Relaxed crystal structures

EuCl2 (Pnma), relaxed in r2SCAN+rVV10:
{"group": "Pnma", "cell": {"a": 7.445, "b": 4.437, "c": 8.902}, "sites": [["Eu", "4c", 0.2495, 0.25, 0.1179], ["Cl", "4c", 0.0248, 0.25, 0.8335], ["Cl", "4c", 0.1434, 0.25, 0.429]]}

Eu3IBrF4 (I4mm), relaxed in r2SCAN+rVV10:
{"group": "I4mm", "cell": {"a": 4.131, "c": 22.01}, "sites": [["Eu", "2a", 0, 0, 0], ["Eu", "2a", 0, 0, 0.6284], ["Eu", "2a", 0, 0, 0.3715], ["Br", "2a", 0, 0, 0.1814], ["I", "2a", 0, 0, 0.7986], ["F", "4b", 0, 0.5, 0.0627], ["F", "4b", 0, 0.5, 0.4339]]}

EuI2 (P21/c), relaxed in r2SCAN+rVV10:
{"group": "P2_1/c", "cell": {"a": 7.501, "b": 8.219, "c": 7.823, "beta": 97.84}, "sites": [["Eu", "4e", 0.2894, 0.055, 0.1921], ["I", "4e", 0.0991, 0.3928, 0.2828], ["I", "4e", 0.4184, 0.7734, 0.4967]]}

Ca2Eu3Br4F6 (I4mm), relaxed in r2SCAN+rVV10:
{"group": "I4mm", "cell": {"a": 4.013, "c": 35.632}, "sites": [["Ca", "2a", 0, 0, 0], ["Ca", "2a", 0, 0, 0.2115], ["Eu", "2a", 0, 0, 0.5776], ["Eu", "2a", 0, 0, 0.7876], ["Eu", "2a", 0, 0, 0.4222], ["Br", "2a", 0, 0, 0.1122], ["Br", "2a", 0, 0, 0.6758], ["Br", "2a", 0, 0, 0.3223], ["Br", "2a", 0, 0, 0.8863], ["F", "4b", 0, 0.5, 0.0363], ["F", "4b", 0, 0.5, 0.2466], ["F", "4b", 0, 0.5, 0.4628]]}

Eu2(SO4)F2 (C2/c), relaxed in r2SCAN+rVV10:
{"group": "C2/c", "cell": {"a": 13.91, "b": 4.366, "c": 8.448, "beta": 108.12}, "sites": [["Eu", "8f", 0.1566, 0.4803, 0.0782], ["F", "8f", 0.2453, -0.0266, 0.1217], ["S", "4e", 0, 0.044, 0.25], ["O", "8f", -0.0032, 0.2444, 0.1062], ["O", "8f", 0.0925, 0.8536, 0.2926]]}

EuIBr (Pnma), relaxed in r2SCAN+rVV10:
{"group": "Pnma", "cell": {"a": 8.338, "b": 4.747, "c": 9.679}, "sites": [["Eu", "4c", 0.2733, 0.25, 0.1289], ["I", "4c", 0.0268, 0.25, 0.8327], ["Br", "4c", 0.1445, 0.25, 0.4355]]}
